Relaxed surfaces of Sr16As2Ge3Te7 (P1)

Miller indices refer to the conventional cell with roughly a = 9.7 Å, b = 9.7 Å, c = 9.9 Å, alpha = 90.0°, beta = 90.0°, gamma = 90.0°. A slab's termination, or an adsorbate's site, needn't be the most stable one. Unless it was free, the lattice is the bulk crystal's, which may come from another functional.

A (010) slab (4 As, 6 Ge, 32 Sr and 14 Te atoms), relaxed in r2SCAN+rVV10 with the first 31 atoms held:
56
Lattice="9.6933 0 0 0.0608 9.9018 0 0 0 34.7923" pbc="T T F"
Sr 5.377 5.454 12.582
Sr 9.216 6.85 12.603
Te 8.56 3.627 13.223
Te 6.06 8.68 13.2
Sr 9.057 0.369 13.75
Sr 5.506 2.025 13.728
Te 2.425 1.245 14.453
Sr 3.033 7.833 14.842
Sr 1.862 4.567 14.86
As 4.892 4.948 15.681
Ge 9.72 7.399 15.688
Sr 7.931 4.533 16.274
Sr 6.707 7.877 16.272
Te 7.286 1.248 16.69
Sr 0.642 0.337 17.382
Sr 4.218 2.057 17.411
Te 1.125 3.621 17.953
Te 3.798 8.684 17.951
Sr 4.18 5.404 18.785
Sr 0.731 6.898 18.767
Te 7.295 6.191 19.385
Sr 7.922 2.918 19.827
Sr 6.668 9.48 19.821
As 9.634 0.027 20.41
Ge 4.918 2.421 20.417
Sr 1.94 3.081 21.094
Sr 3 9.311 21.078
Ge 2.46 6.196 21.587
Sr 5.376 5.446 22.292
Sr 9.215 6.841 22.313
Te 6.058 8.671 22.911
Te 1.087 4.065 8.238
Te 3.797 8.273 8.227
Sr 2.577 1.286 8.353
Sr 4.163 5.16 9.152
Sr 0.791 7.178 9.194
Te 7.321 6.204 9.869
Sr 7.977 3.017 9.968
Sr 6.615 9.373 9.961
As 0.044 0.211 10.567
Ge 4.843 2.246 10.565
Sr 1.853 3.15 11.424
Sr 3.079 9.229 11.422
Ge 2.459 6.194 12.011
Te 8.565 3.63 22.93
Sr 8.987 0.467 23.383
Sr 5.392 1.992 23.642
Sr 3.044 7.637 24.386
Te 2.334 1.047 24.467
Sr 1.956 4.419 24.71
As 4.936 5.232 25.325
Ge 9.722 6.936 25.526
Sr 6.752 7.832 25.903
Sr 7.74 4.336 25.972
Te 7.465 1.112 26.399
Sr 0.603 9.506 26.956

A (010) slab (4 As, 6 Ge, 32 Sr and 14 Te atoms), relaxed in r2SCAN+rVV10 with the first 31 atoms held:
56
Lattice="9.6933 0 0 0.0608 9.9018 0 0 0 34.4059" pbc="T T F"
Sr 1.941 3.09 12.105
Sr 3.001 9.32 12.088
Ge 2.461 6.205 12.597
Sr 5.377 5.454 13.303
Sr 9.216 6.85 13.324
Te 8.56 3.627 13.944
Te 6.06 8.68 13.921
Sr 5.506 2.025 14.449
Sr 9.057 0.369 14.471
Te 2.425 1.245 15.174
Sr 1.862 4.567 15.581
Sr 3.033 7.833 15.563
As 4.892 4.948 16.402
Ge 9.72 7.399 16.409
Sr 7.931 4.533 16.995
Sr 6.707 7.877 16.993
Te 7.286 1.248 17.411
Sr 0.642 0.337 18.103
Sr 4.218 2.057 18.131
Te 1.125 3.621 18.674
Te 3.798 8.684 18.672
Sr 4.18 5.404 19.506
Sr 0.731 6.898 19.488
Te 7.295 6.191 20.106
Sr 7.922 2.918 20.548
Sr 6.668 9.48 20.541
As 9.634 0.027 21.131
Ge 4.918 2.421 21.138
Sr 1.94 3.081 21.815
Sr 3 9.311 21.799
Ge 2.46 6.196 22.308
Te 7.295 1.157 7.87
Sr 0.576 0.697 8.585
Sr 4.307 1.763 8.565
Te 1.517 3.776 8.8
Te 3.324 8.582 8.778
Sr 4.181 5.456 9.925
Sr 0.747 6.869 9.943
Te 7.311 6.21 10.529
Sr 7.85 2.996 10.642
Sr 6.736 9.416 10.681
As 9.646 0.05 11.481
Ge 4.913 2.417 11.479
Sr 5.402 5.57 22.993
Sr 9.184 6.682 22.995
Te 8.543 3.42 23.743
Te 6.096 8.815 23.691
Sr 5.419 2.091 24.11
Sr 9.192 0.214 24.174
Te 2.446 1.213 24.867
Sr 2.918 7.833 25.307
Sr 2.025 4.488 25.351
As 4.985 5.319 26.045
Ge 9.607 7.008 26.055
Sr 7.834 4.518 26.632
Sr 6.751 7.815 26.635

A (100) slab (4 As, 6 Ge, 32 Sr and 14 Te atoms), relaxed in r2SCAN+rVV10 with the first 32 atoms held:
56
Lattice="9.7105 0 0 0.0086 9.902 0 0 0 34.7383" pbc="T T F"
Sr 4.116 5.252 12.568
Sr 0.641 6.732 12.656
Ge 1.131 3.613 13.157
Te 3.712 8.571 13.152
Sr 0.619 0.495 13.678
Sr 4.095 1.979 13.719
Te 7.203 1.12 14.479
Sr 8.039 4.397 14.881
Sr 6.668 7.745 14.94
As 4.936 4.852 15.596
Ge 9.675 7.374 15.639
Sr 1.836 4.345 16.078
Sr 2.986 7.772 16.228
Te 2.452 1.115 16.741
Sr 9.071 0.305 17.345
Sr 5.524 1.911 17.393
Te 8.638 3.59 17.992
Te 5.948 8.536 18.013
Sr 5.53 5.248 18.638
Sr 9.084 6.86 18.639
Te 2.479 6.152 19.272
Sr 3.008 9.407 19.789
Sr 1.856 2.926 19.908
Ge 4.94 2.371 20.409
As 9.669 9.739 20.369
Sr 8.02 2.864 21.117
Sr 6.64 9.427 21.067
Te 7.208 6.14 21.531
Sr 4.115 5.193 22.261
Sr 0.64 6.672 22.349
Te 3.71 8.511 22.845
Ge 1.129 3.553 22.85
Sr 7.225 1.253 8.342
Te 8.639 4.095 8.292
Te 5.987 8.237 8.29
Sr 5.52 5.055 9.013
Sr 9.045 7.237 9.049
Te 2.441 6.235 9.732
Sr 3.138 9.386 9.947
Sr 1.766 3.054 10.143
As 9.592 0.143 10.488
Ge 4.974 2.246 10.555
Sr 8.065 2.995 11.47
Sr 6.619 9.395 11.458
Te 7.213 6.184 11.914
Sr 0.714 0.549 23.323
Sr 4.25 1.892 23.65
Te 7.316 0.864 24.402
Sr 6.659 7.506 24.529
Sr 7.915 4.181 24.746
As 4.874 5.064 25.22
Ge 9.648 6.817 25.491
Sr 1.968 4.142 25.728
Sr 2.929 7.65 25.844
Te 2.294 0.922 26.395
Sr 9.186 9.434 26.903

A (001) slab (4 As, 6 Ge, 32 Sr and 14 Te atoms), relaxed in r2SCAN+rVV10 with the first 31 atoms held:
56
Lattice="9.6933 0 0 -0.0013 9.7105 0 0 0 35.0389" pbc="T T F"
Sr 6.587 5.535 12.646
Sr 2.912 4.105 12.691
Ge 9.599 4.952 13.124
Sr 0.611 8.031 13.622
Sr 9.096 1.867 13.676
Ge 2.341 1.141 14.322
Te 7.175 8.649 14.329
Sr 5.257 1.847 15.072
Sr 4.059 8.05 15.117
As 4.771 4.946 15.575
Sr 1.741 4.126 15.957
Sr 7.81 5.54 15.99
Te 8.44 2.49 16.898
Te 1.005 7.219 16.9
Sr 1.821 0.651 17.437
Sr 7.801 9.095 17.602
Ge 4.798 9.685 18.098
Sr 5.386 2.997 18.5
Sr 4.097 6.679 18.465
Te 2.305 3.722 19.279
Te 7.165 5.959 19.274
Sr 8.937 3.019 20.156
Sr 0.521 6.652 20.184
As 9.513 9.68 20.492
Sr 6.487 9.091 20.941
Sr 2.82 0.638 21.109
Te 5.878 2.471 21.748
Te 3.617 7.222 21.739
Sr 6.526 5.544 22.548
Sr 2.851 4.114 22.593
Ge 9.538 4.96 23.026
Sr 7.948 8.749 7.899
Ge 5.168 9.624 8.446
Sr 5.266 2.844 8.605
Sr 4.297 6.812 8.674
Te 7.327 5.571 8.99
Te 2.315 3.953 9.22
Sr 9.015 2.879 10.21
Sr 0.526 6.46 10.447
As 9.512 9.496 10.583
Sr 2.804 0.599 10.937
Sr 6.503 9.183 11.199
Te 5.921 2.531 11.842
Te 3.689 7.23 11.847
Sr 8.988 1.923 23.645
Sr 0.443 7.97 23.585
Te 7.009 8.731 24.326
Ge 2.301 1.058 24.406
Sr 3.873 7.827 25.038
Sr 5.295 1.996 25.098
As 4.711 4.938 25.079
Sr 1.701 4.09 25.859
Sr 7.674 5.686 25.953
Te 8.291 2.665 26.845
Te 0.966 7.024 26.855
Sr 0.766 0.387 26.994
